Relaxed structures from a DFT study of SiHMe3 adsorbed on fluorinated α-Al2O3(0001), with 15.3 bridging F per nm²

They can include metastable forms and reference structures, such as a clean host or a free molecule. Learned potentials proposed many of the starting structures, and made any amorphous part.

The free adsorbate (C3H10Si), relaxed in r2SCAN+rVV10:
14
C3H10Si
Si -0.484 -0.066 0.041
H -1.957 -0.269 0.166
C 0.385 -1.24 1.21
H 0.091 -1.059 2.245
H 1.469 -1.12 1.146
H 0.152 -2.28 0.975
C -0.083 1.705 0.488
H -0.386 1.934 1.511
H -0.592 2.408 -0.174
H 0.991 1.893 0.41
C 0.022 -0.421 -1.725
H -0.486 0.244 -2.426
H 1.097 -0.284 -1.858
H -0.219 -1.447 -2.007

A slab (Al42C3F42H10O42Si), relaxed in r2SCAN+rVV10 with the first 28 atoms held:
140
Lattice="12.5758 0 0 -6.2879 10.891 0 0 0 27" pbc="T T F"
F 10.91 0.639 5
F 1.387 1.123 5.001
F 3.873 1.349 5.001
F 6.419 2.195 5.001
F 9.472 2.679 5
F -0.618 2.905 5
F 1.928 3.751 5
F 4.981 4.235 5
F 7.466 4.461 5
F -2.563 5.307 5
F 0.489 5.791 5
F 2.975 6.017 5
F 5.521 6.863 5
F -4.002 7.347 5
F -1.516 7.573 5
F 1.03 8.419 5.001
F 4.082 8.903 5
F 6.568 9.129 5
F -3.462 9.975 5
F -0.409 10.459 5
F 2.077 10.684 5
Al 5.391 1.038 5.824
Al 0.899 2.593 5.824
Al 8.984 4.149 5.824
Al 4.492 5.705 5.824
Al 0.001 7.261 5.824
Al -4.49 8.817 5.824
Al 3.594 10.373 5.824
Al 2.696 0.519 6.153
Al 10.78 2.075 6.152
Al 6.289 3.631 6.153
Al 1.797 5.186 6.152
Al -2.694 6.742 6.152
Al 5.391 8.298 6.152
Al 0.899 9.854 6.153
O 4.28 0.076 7.066
O 6.778 0.556 7.066
O 9.605 0.924 7.066
O -0.212 1.632 7.066
O 2.287 2.112 7.066
O 5.113 2.48 7.066
O 7.873 3.188 7.066
O 10.371 3.667 7.065
O 0.622 4.036 7.066
O 3.381 4.744 7.065
O 5.88 5.224 7.066
O 8.706 5.591 7.066
O -1.11 6.3 7.066
O 1.389 6.78 7.066
O 4.215 7.148 7.066
O 6.975 7.856 7.066
O -3.103 8.335 7.065
O -0.276 8.703 7.066
O 2.483 9.412 7.066
O 4.981 9.892 7.066
O -4.767 10.259 7.066
Al 0.001 0 7.881
Al 8.085 1.556 7.881
Al 3.594 3.112 7.881
Al -0.898 4.668 7.88
Al 7.187 6.224 7.884
Al 2.696 7.78 7.881
Al -1.796 9.335 7.88
Al 5.39 1.037 8.425
Al 0.899 2.593 8.426
Al 8.983 4.149 8.425
Al 4.493 5.705 8.426
Al 0.002 7.261 8.425
Al -4.491 8.816 8.425
Al 3.594 10.373 8.426
O 8.362 0.113 9.242
O 11.188 0.483 9.242
O 1.112 0.961 9.241
O 3.87 1.667 9.241
O 6.697 2.038 9.241
O 9.197 2.517 9.242
O -0.621 3.224 9.242
O 2.205 3.594 9.242
O 4.705 4.071 9.239
O 7.464 4.78 9.242
O -2.284 5.149 9.239
O 0.215 5.629 9.241
O 2.973 6.336 9.242
O 5.799 6.706 9.242
O 8.299 7.185 9.242
O -1.519 7.892 9.241
O 1.308 8.262 9.242
O 3.807 8.741 9.242
O 6.564 9.45 9.24
O -3.184 9.817 9.242
O -0.684 10.296 9.242
Al 2.696 0.519 10.162
Al 10.78 2.075 10.163
Al 6.288 3.63 10.162
Al 1.798 5.186 10.163
Al -2.694 6.741 10.156
Al 5.391 8.298 10.161
Al 0.9 9.854 10.163
Al 0 0.001 10.476
Al 8.085 1.557 10.476
Al 3.594 3.111 10.476
Al -0.896 4.668 10.475
Al 7.186 6.222 10.484
Al 2.697 7.779 10.476
Al -1.795 9.335 10.475
F 7.057 0.401 11.311
F 9.6 1.244 11.312
F -0.485 1.469 11.311
F 2.565 1.956 11.31
F 5.108 2.795 11.309
F 7.598 3.025 11.31
F -1.926 3.515 11.311
F 0.617 4.355 11.311
F 3.108 4.58 11.31
F 6.148 5.065 11.302
F 8.708 5.907 11.305
F -1.381 6.139 11.306
F 1.668 6.625 11.311
F 4.212 7.467 11.311
F 6.705 7.7 11.303
F -2.824 8.179 11.311
F -0.282 9.021 11.311
F 2.21 9.247 11.311
F 5.26 9.737 11.311
F -4.773 10.578 11.308
F -2.284 10.801 11.312
H -4.432 8.941 13.323
H 7.086 6.094 13.654
H -2.485 6.614 13.671
H 6.622 9.001 14.212
C -4.905 8.701 14.277
C -2.943 6.367 14.63
Si 7.836 6.882 14.676
H -2.831 5.292 14.785
H -4.43 9.312 15.049
H -2.374 6.876 15.412
C 7.092 6.51 16.351
H 6.037 6.789 16.387
H 7.162 5.446 16.589
H 7.609 7.062 17.139

A slab (Al42C3F42H10O42Si), relaxed in r2SCAN+rVV10 with the first 28 atoms held:
140
Lattice="12.5758 0 0 -6.2879 10.891 0 0 0 27" pbc="T T F"
F 10.91 0.639 5
F 1.387 1.123 5.001
F 3.873 1.349 5.001
F 6.419 2.195 5.001
F 9.472 2.679 5
F -0.618 2.905 5
F 1.928 3.751 5
F 4.981 4.235 5
F 7.466 4.461 5
F -2.563 5.307 5
F 0.489 5.791 5
F 2.975 6.017 5
F 5.521 6.863 5
F -4.002 7.347 5
F -1.516 7.573 5
F 1.03 8.419 5.001
F 4.082 8.903 5
F 6.568 9.129 5
F -3.462 9.975 5
F -0.409 10.459 5
F 2.077 10.684 5
Al 5.391 1.038 5.824
Al 0.899 2.593 5.824
Al 8.984 4.149 5.824
Al 4.492 5.705 5.824
Al 0.001 7.261 5.824
Al -4.49 8.817 5.824
Al 3.594 10.373 5.824
Al 2.696 0.519 6.153
Al 10.78 2.075 6.152
Al 6.289 3.631 6.153
Al 1.798 5.186 6.152
Al -2.694 6.742 6.152
Al 5.391 8.298 6.152
Al 0.899 9.854 6.152
O 4.28 0.076 7.066
O 6.778 0.556 7.066
O 9.605 0.924 7.066
O -0.212 1.632 7.065
O 2.287 2.112 7.066
O 5.113 2.48 7.066
O 7.873 3.188 7.065
O 10.372 3.668 7.066
O 0.622 4.036 7.065
O 3.382 4.744 7.066
O 5.88 5.224 7.066
O 8.707 5.592 7.065
O -1.11 6.3 7.066
O 1.388 6.78 7.065
O 4.215 7.148 7.065
O 6.975 7.855 7.066
O -3.103 8.335 7.066
O -0.276 8.703 7.066
O 2.483 9.412 7.066
O 4.982 9.891 7.066
O -4.768 10.259 7.066
Al 0.001 0 7.88
Al 8.085 1.556 7.881
Al 3.594 3.112 7.885
Al -0.897 4.668 7.88
Al 7.187 6.223 7.88
Al 2.696 7.779 7.879
Al -1.796 9.336 7.881
Al 5.39 1.038 8.426
Al 0.9 2.592 8.425
Al 8.984 4.149 8.425
Al 4.492 5.704 8.425
Al 0 7.262 8.425
Al -4.491 8.816 8.425
Al 3.594 10.373 8.425
O 8.362 0.112 9.242
O 11.188 0.482 9.242
O 1.111 0.959 9.239
O 3.871 1.669 9.242
O 6.699 2.038 9.24
O 9.198 2.517 9.242
O -0.621 3.224 9.242
O 2.206 3.594 9.242
O 4.705 4.073 9.242
O 7.464 4.78 9.24
O -2.285 5.15 9.242
O 0.214 5.629 9.24
O 2.971 6.338 9.239
O 5.799 6.706 9.241
O 8.299 7.184 9.242
O -1.519 7.892 9.242
O 1.307 8.262 9.241
O 3.807 8.74 9.242
O 6.565 9.447 9.241
O -3.184 9.817 9.241
O -0.684 10.296 9.242
Al 2.695 0.518 10.161
Al 10.781 2.074 10.162
Al 6.289 3.629 10.16
Al 1.797 5.186 10.155
Al -2.693 6.742 10.163
Al 5.391 8.297 10.161
Al 0.898 9.855 10.163
Al 8.086 1.556 10.476
Al 3.594 3.11 10.486
Al -0.897 4.667 10.476
Al 7.188 6.223 10.476
Al 2.694 7.781 10.473
Al -1.796 9.336 10.477
Al -6.287 10.89 10.476
F 7.057 0.402 11.311
F 9.6 1.243 11.311
F -0.485 1.467 11.311
F 2.554 1.955 11.302
F 5.114 2.795 11.306
F 7.602 3.025 11.309
F -1.925 3.512 11.311
F 0.619 4.354 11.307
F 3.11 4.59 11.304
F 6.159 5.067 11.307
F 8.702 5.91 11.311
F -1.382 6.136 11.311
F 1.666 6.625 11.309
F 4.208 7.465 11.31
F 6.699 7.69 11.312
F -2.824 8.18 11.311
F -0.281 9.022 11.311
F 2.209 9.247 11.311
F 5.259 9.735 11.31
F -4.773 10.574 11.309
F -2.283 10.804 11.31
H 4.556 5.847 13.344
H 3.535 2.987 13.646
H 1.559 5.333 13.636
H 5.736 4.936 14.286
C 4.733 5.367 14.308
C 1.726 4.824 14.587
H 0.948 4.065 14.699
Si 3.435 4.07 14.667
H 4.721 6.146 15.075
H 1.592 5.559 15.385
C 3.728 3.303 16.348
H 4.715 2.84 16.407
H 2.986 2.532 16.567
H 3.666 4.057 17.137

A slab (Al42C3F42H10O42Si), relaxed in r2SCAN+rVV10 with the first 28 atoms held:
140
Lattice="12.5758 0 0 -6.2879 10.891 0 0 0 27" pbc="T T F"
F 10.91 0.639 5
F 1.387 1.123 5.001
F 3.873 1.349 5.001
F 6.419 2.195 5.001
F 9.472 2.679 5
F -0.618 2.905 5
F 1.928 3.751 5
F 4.981 4.235 5
F 7.466 4.461 5
F -2.563 5.307 5
F 0.489 5.791 5
F 2.975 6.017 5
F 5.521 6.863 5
F -4.002 7.347 5
F -1.516 7.573 5
F 1.03 8.419 5.001
F 4.082 8.903 5
F 6.568 9.129 5
F -3.462 9.975 5
F -0.409 10.459 5
F 2.077 10.684 5
Al 5.391 1.038 5.824
Al 0.899 2.593 5.824
Al 8.984 4.149 5.824
Al 4.492 5.705 5.824
Al 0.001 7.261 5.824
Al -4.49 8.817 5.824
Al 3.594 10.373 5.824
Al 2.696 0.519 6.153
Al 10.78 2.074 6.152
Al 6.289 3.631 6.152
Al 1.798 5.186 6.152
Al -2.694 6.742 6.152
Al 5.391 8.298 6.152
Al 0.899 9.854 6.152
O 4.28 0.076 7.066
O 6.779 0.556 7.065
O 9.605 0.924 7.065
O -0.212 1.632 7.065
O 2.287 2.112 7.066
O 5.113 2.48 7.066
O 7.873 3.188 7.065
O 10.372 3.668 7.065
O 0.622 4.036 7.065
O 3.382 4.744 7.066
O 5.88 5.224 7.065
O 8.707 5.592 7.065
O -1.11 6.3 7.065
O 1.389 6.779 7.065
O 4.215 7.147 7.065
O 6.975 7.855 7.065
O -3.103 8.335 7.065
O -0.276 8.703 7.066
O 2.483 9.411 7.066
O 4.982 9.891 7.065
O -4.768 10.259 7.065
Al 0.001 0 7.88
Al 8.085 1.556 7.88
Al 3.594 3.112 7.884
Al -0.897 4.668 7.879
Al 7.187 6.223 7.88
Al 2.696 7.779 7.879
Al -1.796 9.335 7.88
Al 5.39 1.037 8.425
Al 0.9 2.592 8.425
Al 8.984 4.149 8.425
Al 4.492 5.704 8.425
Al 0 7.261 8.425
Al -4.491 8.816 8.425
Al 3.594 10.372 8.425
O 8.362 0.112 9.241
O 11.188 0.482 9.241
O 1.111 0.959 9.239
O 3.87 1.668 9.241
O 6.7 2.038 9.238
O 9.198 2.517 9.24
O -0.621 3.224 9.24
O 2.207 3.594 9.241
O 4.705 4.073 9.241
O 7.464 4.78 9.239
O -2.285 5.15 9.241
O 0.214 5.629 9.24
O 2.971 6.337 9.24
O 5.799 6.705 9.241
O 8.299 7.184 9.241
O -1.519 7.892 9.241
O 1.307 8.261 9.242
O 3.807 8.74 9.241
O 6.564 9.446 9.241
O -3.184 9.817 9.24
O -0.684 10.296 9.241
Al 2.695 0.518 10.161
Al 10.781 2.074 10.161
Al 6.29 3.629 10.158
Al 1.798 5.185 10.156
Al -2.694 6.742 10.162
Al 5.39 8.297 10.161
Al 0.899 9.854 10.162
Al 8.086 1.556 10.475
Al 3.595 3.108 10.485
Al -0.898 4.667 10.474
Al 7.187 6.223 10.475
Al 2.694 7.78 10.474
Al -1.796 9.336 10.476
Al -6.287 10.89 10.475
F 7.057 0.402 11.31
F 9.601 1.242 11.31
F -0.484 1.467 11.31
F 2.554 1.954 11.301
F 5.117 2.791 11.301
F 7.603 3.026 11.308
F -1.925 3.512 11.31
F 0.619 4.352 11.306
F 3.11 4.585 11.307
F 6.158 5.066 11.307
F 8.702 5.91 11.31
F -1.382 6.135 11.31
F 1.668 6.622 11.311
F 4.208 7.465 11.31
F 6.699 7.689 11.311
F -2.824 8.18 11.31
F -0.281 9.022 11.31
F 2.209 9.247 11.311
F 5.259 9.735 11.309
F -4.773 10.574 11.308
F -2.283 10.804 11.309
H 4.486 5.83 13.362
H 3.705 2.902 13.642
H 1.52 5.06 13.68
H 5.728 5.022 14.317
C 4.692 5.367 14.328
C 1.739 4.544 14.616
H 1.046 3.704 14.704
Si 3.514 3.958 14.68
H 4.607 6.142 15.095
H 1.53 5.236 15.435
H 4.917 2.842 16.402
C 3.887 3.203 16.35
H 3.229 2.359 16.562
H 3.753 3.939 17.147

A slab (Al42C3F42H10O42Si), relaxed in r2SCAN+rVV10 with the first 28 atoms held:
140
Lattice="12.5758 0 0 -6.2879 10.891 0 0 0 27" pbc="T T F"
F 10.91 0.639 5
F 1.387 1.123 5.001
F 3.873 1.349 5.001
F 6.419 2.195 5.001
F 9.472 2.679 5
F -0.618 2.905 5
F 1.928 3.751 5
F 4.981 4.235 5
F 7.466 4.461 5
F -2.563 5.307 5
F 0.489 5.791 5
F 2.975 6.017 5
F 5.521 6.863 5
F -4.002 7.347 5
F -1.516 7.573 5
F 1.03 8.419 5.001
F 4.082 8.903 5
F 6.568 9.129 5
F -3.462 9.975 5
F -0.409 10.459 5
F 2.077 10.684 5
Al 5.391 1.038 5.824
Al 0.899 2.593 5.824
Al 8.984 4.149 5.824
Al 4.492 5.705 5.824
Al 0.001 7.261 5.824
Al -4.49 8.817 5.824
Al 3.594 10.373 5.824
Al 2.696 0.519 6.153
Al 10.78 2.075 6.153
Al 6.289 3.631 6.153
Al 1.797 5.186 6.152
Al -2.694 6.742 6.152
Al 5.391 8.298 6.152
Al 0.899 9.854 6.153
O 4.28 0.076 7.066
O 6.778 0.556 7.066
O 9.605 0.924 7.066
O -0.212 1.632 7.066
O 2.287 2.112 7.066
O 5.114 2.48 7.066
O 7.873 3.188 7.066
O 10.371 3.668 7.066
O 0.622 4.036 7.066
O 3.381 4.744 7.066
O 5.88 5.224 7.066
O 8.707 5.592 7.066
O -1.11 6.3 7.066
O 1.388 6.779 7.066
O 4.215 7.147 7.065
O 6.975 7.856 7.065
O -3.103 8.336 7.066
O -0.276 8.703 7.066
O 2.483 9.412 7.066
O 4.982 9.892 7.065
O -4.767 10.259 7.066
Al 0.001 0 7.88
Al 8.085 1.556 7.882
Al 3.594 3.112 7.882
Al -0.897 4.668 7.881
Al 7.187 6.223 7.88
Al 2.695 7.78 7.88
Al -1.795 9.336 7.882
Al 5.39 1.037 8.426
Al 0.899 2.594 8.426
Al 8.984 4.149 8.426
Al 4.492 5.704 8.425
Al 0 7.261 8.426
Al -4.49 8.817 8.425
Al 3.593 10.373 8.425
O 8.362 0.113 9.242
O 11.189 0.482 9.242
O 1.113 0.961 9.241
O 3.87 1.669 9.242
O 6.697 2.038 9.242
O 9.197 2.517 9.242
O -0.621 3.224 9.242
O 2.206 3.594 9.242
O 4.706 4.073 9.242
O 7.463 4.78 9.241
O -2.286 5.15 9.242
O 0.214 5.629 9.242
O 2.972 6.336 9.242
O 5.799 6.705 9.24
O 8.299 7.184 9.242
O -1.52 7.892 9.242
O 1.307 8.262 9.241
O 3.807 8.741 9.24
O 6.566 9.448 9.24
O -3.184 9.818 9.242
O -0.684 10.296 9.242
Al 2.697 0.519 10.163
Al 10.78 2.074 10.164
Al 6.289 3.629 10.163
Al 1.798 5.186 10.164
Al -2.694 6.742 10.164
Al 5.391 8.298 10.155
Al 0.898 9.855 10.163
Al 0.002 0.002 10.475
Al 8.086 1.556 10.478
Al 3.594 3.112 10.477
Al -0.897 4.668 10.477
Al 7.188 6.222 10.474
Al 2.693 7.779 10.474
Al -1.796 9.335 10.477
F 7.056 0.401 11.31
F 9.6 1.241 11.311
F -0.485 1.468 11.311
F 2.565 1.957 11.31
F 5.109 2.798 11.31
F 7.6 3.025 11.31
F -1.926 3.512 11.311
F 0.617 4.354 11.311
F 3.109 4.581 11.311
F 6.157 5.069 11.308
F 8.701 5.91 11.311
F -1.384 6.136 11.311
F 1.667 6.625 11.311
F 4.21 7.468 11.307
F 6.699 7.691 11.307
F -2.826 8.18 11.311
F -0.281 9.021 11.31
F 2.21 9.249 11.308
F 5.262 9.735 11.307
F -4.772 10.576 11.309
F -2.281 10.804 11.31
H 5.221 6.473 13.434
H 7.028 9.069 13.445
H 3.882 9.345 13.435
C 5.262 6.52 14.524
C 6.961 9.084 14.534
C 3.892 9.273 14.524
H 2.953 8.812 14.838
H 6.126 5.937 14.851
H 4.366 6.028 14.908
H -4.743 8.555 14.926
H -5.546 10.124 14.86
H 3.91 10.291 14.92
Si 5.37 8.291 15.12
H 5.364 8.287 16.612
